Relaxed point defects in TlDyP2Se6 (P21)

Each is one defect in a periodic cell, named by the atoms that it adds and removes. Nearby atoms may have rearranged, and its site needn't be the most stable one. Unless it was free, the lattice is the bulk crystal's, which may come from another functional.

Se in place of one P atom (Dy6P11Se37Tl6, charge +1), relaxed in r2SCAN+rVV10:
60
Lattice="6.7501 7.5198 0.0135 6.5805 0 10.1815 6.9197 -7.5198 -10.1546" pbc="T T T"
Se 10.785 -3.127 -8.392
P 12.377 -1.603 -8.334
Se 6.205 -5.873 -7.409
P 11.511 0.051 -7.11
Tl 8.106 0.047 -5.211
Se 9.262 -4.354 -5.073
Se 11.26 -0.689 -5.123
Tl 14.804 -0.004 -5.147
Tl 5.6 -3.806 -4.971
Tl 12.483 -3.791 -4.998
P 9.015 -3.545 -3.146
P 8.906 3.846 -3.038
Se 7.486 -2.094 -2.744
Se 14.216 -2.115 -2.698
Se 12.916 -6.08 -2.616
Se 6.176 1.428 -2.65
Se 12.793 1.413 -2.552
Se 10.675 -3.071 -1.769
Se 9.678 0.696 -1.765
P 8.035 2.182 -1.822
Se 10.636 4.454 -1.762
Se 16.501 0.533 -1.701
Se 14.801 2.162 -1.697
Se 5.892 -0.627 -0.21
Se 19.391 -0.654 -0.128
Se 12.651 -0.609 -0.113
Dy 15.433 -1.692 0.04
Dy 8.761 -1.559 -0.04
Dy 4.825 2.097 0.01
Dy 8.661 5.865 -0.018
Dy 11.605 -5.459 0.058
Dy 11.541 2.117 0.098
Se 14.366 -4.436 0.197
Se 7.617 3.096 0.157
Se 14.25 3.447 0.521
Se 10.603 -3.107 1.716
P 5.39 -1.591 1.739
P 12.214 -1.604 1.84
Se 2.861 0.682 1.783
Se 9.574 0.668 1.835
Se 16.338 0.657 1.826
Se 10.552 4.418 1.768
Se 7.263 -2.455 2.56
Se 14.05 -2.346 2.709
Se 6.069 1.617 2.729
Se 7.316 5.202 2.671
Se 12.747 1.63 2.807
P 4.602 0.05 3.03
P 11.321 0.019 3.087
Tl 7.919 -0.01 5.019
Se 11.061 6.81 5.013
Se 11.042 -0.73 5.064
Se 15.772 3.154 5.14
Se 9.017 3.083 5.164
Tl 12.169 3.714 5.24
P 8.735 3.812 7.16
Se 14.026 5.415 7.454
Se 9.477 0.644 8.432
P 7.868 2.153 8.38
Se 10.477 4.424 8.412

Se in place of one P atom (Dy6P11Se37Tl6, charge +3), loosely relaxed in r2SCAN+rVV10:
60
Lattice="6.7501 7.5198 0.0135 6.5805 0 10.1815 6.9197 -7.5198 -10.1546" pbc="T T T"
Se 10.806 -3.127 -8.364
P 12.399 -1.606 -8.321
Se 6.226 -5.879 -7.379
P 11.515 0.055 -7.122
Se 8.974 -4.635 -5.402
Tl 12.506 -3.861 -5.122
Se 11.242 -0.656 -5.11
Tl 14.865 -0.118 -5.096
Tl 8.102 0.104 -5.124
Tl 5.65 -3.834 -4.923
Se 9.39 -3.358 -3.595
P 8.929 3.824 -3.068
Se 7.577 -2.113 -2.867
Se 14.191 -2.066 -2.673
Se 6.16 1.468 -2.662
Se 12.9 -6.027 -2.603
Se 12.892 1.424 -2.649
Se 16.397 0.765 -1.781
P 8.032 2.185 -1.832
Se 10.678 4.446 -1.815
Se 9.647 0.664 -1.736
P 14.625 1.976 -1.567
Se 10.743 -3.063 -0.919
Se 5.796 -0.661 -0.248
Se 19.405 -0.735 -0.145
Se 12.853 -0.405 -0.076
Dy 15.515 -1.67 0.031
Dy 8.534 -1.515 0.003
Dy 4.826 2.127 -0.011
Dy 8.723 5.898 -0.048
Dy 11.728 -5.568 0.087
Dy 11.449 2.201 0.077
Se 7.643 3.129 0.136
Se 14.415 -4.387 0.207
Se 14.258 3.19 0.223
Se 10.704 -2.991 1.438
Se 2.841 0.718 1.75
P 5.424 -1.59 1.769
P 12.387 -1.384 1.831
Se 9.598 0.697 1.812
Se 16.358 0.663 1.801
Se 10.548 4.446 1.776
Se 7.285 -2.329 2.623
Se 6.095 1.614 2.666
Se 7.342 5.229 2.708
Se 14.099 -2.27 2.768
Se 12.734 1.757 2.905
P 4.583 0.089 2.987
P 11.327 0.109 3.088
Se 10.996 -0.818 4.977
Tl 7.893 0.054 5.011
Se 11.03 6.896 4.998
Se 15.806 3.091 5.112
Se 8.983 3.178 5.142
Tl 12.14 3.842 5.282
P 8.729 3.859 7.15
Se 14.091 5.431 7.403
Se 9.477 0.696 8.387
P 7.87 2.199 8.378
Se 10.488 4.482 8.381

Se in place of one P atom (Dy6P11Se37Tl6, charge -1), loosely relaxed in r2SCAN+rVV10:
60
Lattice="6.7501 7.5198 0.0135 6.5805 0 10.1815 6.9197 -7.5198 -10.1546" pbc="T T T"
Se 10.827 -3.063 -8.44
P 12.436 -1.555 -8.394
Se 6.276 -5.825 -7.487
P 11.576 0.118 -7.19
Se 11.295 -0.625 -5.219
Tl 12.495 -3.792 -5.119
Tl 7.958 0.063 -5.135
Se 9.251 -4.445 -5.022
Tl 14.717 0.073 -4.977
Tl 5.791 -3.949 -4.84
Se 9.524 -2.674 -3.595
P 8.93 3.801 -3.051
Se 12.904 -6.03 -2.668
Se 7.426 -2.153 -2.654
Se 14.185 -2.113 -2.723
Se 6.133 1.497 -2.635
Se 12.888 1.367 -2.507
P 8.08 -5.164 -1.887
P 8.031 2.163 -1.803
Se 10.661 4.423 -1.783
Se 9.593 0.624 -1.687
Se 16.347 0.624 -1.632
Se 10.533 -3.143 -1.366
Se 5.847 -0.641 -0.179
Se 19.469 -0.645 -0.192
Se 12.726 -0.572 -0.128
Dy 11.569 -5.483 -0.016
Dy 15.453 -1.605 -0.007
Dy 4.808 2.131 -0.001
Dy 11.621 2.082 0.029
Dy 8.723 5.879 -0.036
Se 14.375 -4.391 0.144
Dy 8.561 -1.734 0.077
Se 7.604 3.139 0.151
Se 14.27 3.076 0.237
Se 10.644 -3.129 1.679
P 5.427 -1.589 1.818
P 12.257 -1.592 1.809
Se 9.601 0.633 1.814
Se 2.836 0.717 1.753
Se 16.377 0.704 1.803
Se 10.591 4.406 1.755
Se 14.07 -2.345 2.717
Se 6.052 1.626 2.697
Se 7.356 5.25 2.651
Se 7.249 -2.284 2.753
Se 12.744 1.639 2.838
P 4.555 0.077 3.021
P 11.33 0.002 3.07
Se 11.051 -0.824 5.021
Tl 7.944 0.036 4.999
Se 11.003 6.906 5.026
Se 9.05 3.144 5.123
Se 15.816 3.099 5.14
Tl 12.197 3.803 5.218
P 8.736 3.845 7.121
Se 14.088 5.415 7.42
P 7.859 2.19 8.336
Se 9.476 0.678 8.399
Se 10.474 4.456 8.382

Se in place of one P atom (Dy6P11Se37Tl6, charge -3), loosely relaxed in r2SCAN+rVV10:
60
Lattice="6.7501 7.5198 0.0135 6.5805 0 10.1815 6.9197 -7.5198 -10.1546" pbc="T T T"
Se 10.788 -2.949 -8.575
P 12.465 -1.523 -8.378
Se 6.204 -5.752 -7.498
P 11.57 0.137 -7.174
Se 9.344 -3.914 -5.388
Se 11.336 -0.535 -5.159
Tl 8.1 -0.246 -5.109
Tl 14.919 0.627 -5.009
Tl 12.343 -3.647 -4.904
Tl 5.683 -3.912 -4.776
P 8.848 -3.978 -3.208
P 8.915 3.794 -3.02
Se 14.326 -2.009 -2.867
Se 7.493 -2.213 -2.766
Se 12.981 -6.038 -2.656
Se 6.145 1.458 -2.637
Se 12.901 1.228 -2.393
Se 16.89 0.272 -1.903
Se 10.595 -3.206 -1.837
P 8.021 2.154 -1.79
Se 10.664 4.365 -1.756
Se 9.605 0.641 -1.732
Se 14.859 1.521 -1.031
Dy 15.449 -1.426 -0.187
Dy 11.538 -5.418 -0.126
Dy 8.681 -1.815 -0.112
Se 12.464 -0.839 -0.135
Se 5.916 -0.586 -0.12
Se 19.629 -0.548 -0.103
Dy 4.814 2.126 0.011
Dy 8.766 5.859 0.008
Se 14.357 -4.285 0.098
Dy 11.605 2.006 0.105
Se 7.609 3.127 0.172
Se 13.92 3.423 0.511
Se 10.433 -3.27 1.739
Se 2.805 0.717 1.724
P 12.073 -1.783 1.836
Se 9.525 0.574 1.804
Se 16.345 0.67 1.781
Se 10.628 4.468 1.812
P 5.467 -1.5 1.875
Se 7.328 5.236 2.728
Se 13.894 -2.477 2.788
Se 12.729 1.461 2.79
Se 5.933 1.778 2.771
Se 7.243 -2.094 2.92
P 4.522 0.143 3.024
P 11.237 -0.115 3.066
Tl 7.872 0.166 5.028
Se 10.956 6.953 5.027
Se 10.919 -0.853 5.054
Se 9.128 3.148 5.09
Se 15.758 3.047 5.181
Tl 12.282 3.766 5.158
P 8.819 3.869 7.079
Se 14.101 5.43 7.439
P 7.914 2.251 8.323
Se 9.503 0.699 8.433
Se 10.533 4.367 8.396

Se in place of one P atom (Dy6P11Se37Tl6, charge -5), loosely relaxed in r2SCAN+rVV10:
60
Lattice="6.7501 7.5198 0.0135 6.5805 0 10.1815 6.9197 -7.5198 -10.1546" pbc="T T T"
Se 10.806 -3.019 -8.536
P 12.471 -1.566 -8.247
Se 6.059 -5.819 -7.346
P 11.47 -0.012 -7.013
Tl 8.234 -0.17 -5.288
Se 9.16 -4.194 -5.23
Se 11.353 -0.804 -5.011
Tl 12.194 -3.827 -4.853
Tl 14.696 0.411 -4.838
Tl 5.66 -3.995 -4.686
P 8.706 -3.904 -3.049
P 8.822 3.842 -2.962
Se 7.546 -1.944 -2.928
Se 14.261 -2.169 -2.82
Se 12.701 1.258 -2.558
Se 6.093 1.425 -2.596
Se 12.968 -6.132 -2.547
Se 10.657 -3.151 -1.985
Se 16.9 0.105 -1.937
Se 9.693 0.796 -1.854
P 7.973 2.142 -1.754
Se 10.598 4.461 -1.753
Se 2.911 0.612 -1.677
Se 15.356 1.638 -0.714
Dy 8.851 -1.656 -0.317
Se 12.548 -0.715 -0.27
Dy 15.479 -1.477 -0.17
Dy 11.372 -5.499 -0.096
Se 5.969 -0.592 -0.058
Dy 11.766 2.089 -0.116
Se 19.649 -0.536 0.058
Dy 4.798 2.072 0.072
Dy 8.722 5.827 0.1
Se 14.356 -4.339 0.179
Se 7.219 -3.831 0.188
Se 7.555 3.121 0.21
Se 10.432 -3.154 1.644
Se 16.295 0.632 1.648
P 12.13 -1.722 1.741
Se 9.561 0.625 1.704
Se 2.801 0.675 1.8
Se 10.66 4.442 1.792
P 5.507 -1.547 1.936
Se 12.783 1.548 2.685
Se 13.853 -2.508 2.791
Se 5.952 1.711 2.821
Se 7.349 5.13 2.806
P 11.298 -0.032 2.943
Se 7.177 -2.212 3.103
P 4.53 0.082 3.075
Se 10.985 -0.739 4.94
Tl 7.861 0.06 5.098
Se 9.085 3.034 5.132
Se 10.923 6.923 5.074
Se 15.696 3.159 5.216
Tl 12.214 3.705 5.213
P 8.785 3.75 7.124
Se 13.976 5.446 7.526
P 7.901 2.166 8.42
Se 10.519 4.28 8.403

Se in place of one P atom (Dy6P11Se37Tl6, charge -2, atomic moments summing to 0.6 μB), loosely relaxed in r2SCAN+rVV10:
60
Lattice="6.7501 7.5198 0.0135 6.5805 0 10.1815 6.9197 -7.5198 -10.1546" pbc="T T T"
Se 10.843 -3.051 -8.475
P 12.436 -1.526 -8.408
Se 6.244 -5.825 -7.433
P 11.547 0.107 -7.169
Se 9.06 -4.441 -5.502
Se 11.229 -0.707 -5.226
Tl 12.384 -3.8 -5.088
Tl 8.009 -0.036 -5.095
Tl 14.733 0.145 -5.016
Tl 5.746 -3.9 -4.834
Se 9.46 -2.963 -3.721
P 8.93 3.806 -3.03
Se 7.459 -2.157 -2.714
Se 14.191 -2.098 -2.714
Se 12.905 -6.024 -2.642
Se 6.15 1.505 -2.631
Se 12.868 1.328 -2.507
P 14.834 2.29 -1.915
P 8.044 2.164 -1.785
Se 10.663 4.431 -1.769
Se 9.609 0.63 -1.692
Se 16.381 0.603 -1.625
Se 10.768 -3.081 -1.357
Se 5.932 -0.636 -0.183
Se 19.48 -0.559 -0.176
Se 12.695 -0.588 -0.078
Dy 11.492 -5.356 0.038
Dy 8.702 -1.819 0.016
Dy 15.426 -1.611 0.013
Dy 4.828 2.121 -0.013
Dy 11.635 2.075 0.031
Dy 8.704 5.883 -0.028
Se 14.373 -4.393 0.176
Se 14.316 3.048 0.189
Se 7.61 3.144 0.168
Se 2.862 0.699 1.726
Se 10.609 4.425 1.736
P 5.466 -1.586 1.795
Se 9.603 0.642 1.81
Se 16.347 0.712 1.828
Se 10.605 -3.106 1.941
P 12.214 -1.592 1.876
Se 7.274 -2.3 2.734
Se 6.054 1.642 2.703
Se 7.341 5.26 2.658
Se 14.048 -2.358 2.755
Se 12.757 1.676 2.827
P 4.578 0.07 3.007
P 11.333 0.054 3.092
Tl 7.932 0.049 5.006
Se 11.015 6.902 5.011
Se 11.048 -0.7 5.075
Se 9.031 3.158 5.138
Se 15.797 3.088 5.168
Tl 12.205 3.792 5.21
P 8.728 3.857 7.141
Se 14.081 5.417 7.437
Se 9.474 0.678 8.408
P 7.855 2.198 8.358
Se 10.471 4.451 8.402

Se in place of one P atom (Dy6P11Se37Tl6, charge -4, atomic moments summing to 0.7 μB), loosely relaxed in r2SCAN+rVV10:
60
Lattice="6.7501 7.5198 0.0135 6.5805 0 10.1815 6.9197 -7.5198 -10.1546" pbc="T T T"
Se 10.781 -2.985 -8.578
P 12.471 -1.561 -8.338
Se 6.097 -5.791 -7.417
P 11.516 0.034 -7.115
Tl 8.08 -0.146 -5.219
Se 9.236 -4.241 -5.148
Se 11.283 -0.67 -5.11
Tl 12.283 -3.717 -4.88
Tl 14.715 0.36 -4.912
Tl 5.663 -4.078 -4.648
P 8.846 -3.867 -3.003
P 8.856 3.824 -3.006
Se 7.505 -2.089 -2.817
Se 14.296 -2.091 -2.846
Se 12.978 -6.052 -2.58
Se 12.739 1.195 -2.556
Se 6.098 1.458 -2.64
Se 16.931 0.219 -2.003
Se 10.691 -3.022 -1.921
Se 9.6 0.7 -1.826
P 7.975 2.153 -1.788
Se 10.618 4.408 -1.765
Se 15.381 1.762 -0.805
Dy 8.744 -1.673 -0.156
Dy 15.54 -1.404 -0.242
Se 12.621 -0.747 -0.201
Dy 11.404 -5.438 -0.129
Se 5.925 -0.558 -0.109
Dy 11.722 2.008 -0.13
Se 19.643 -0.534 -0.03
Dy 4.784 2.119 0.033
Dy 8.744 5.843 0.045
Se 14.388 -4.273 0.147
Se 7.175 -3.908 0.241
Se 7.564 3.128 0.177
Se 10.459 -3.166 1.676
Se 9.581 0.636 1.72
Se 16.334 0.63 1.721
P 12.159 -1.733 1.804
Se 2.789 0.697 1.758
Se 10.661 4.459 1.773
P 5.482 -1.504 1.882
Se 12.777 1.544 2.707
Se 5.924 1.759 2.795
Se 7.334 5.166 2.756
Se 13.853 -2.528 2.88
Se 7.23 -2.114 2.967
P 11.298 -0.04 2.985
P 4.518 0.116 3.038
Se 10.959 -0.754 4.975
Se 10.949 6.914 5.026
Tl 7.85 0.115 5.063
Se 9.099 3.086 5.096
Tl 12.245 3.75 5.136
Se 15.722 3.121 5.181
P 8.816 3.814 7.087
Se 14.03 5.446 7.473
Se 10.564 4.351 8.34
P 7.919 2.237 8.385
Se 9.491 0.666 8.464
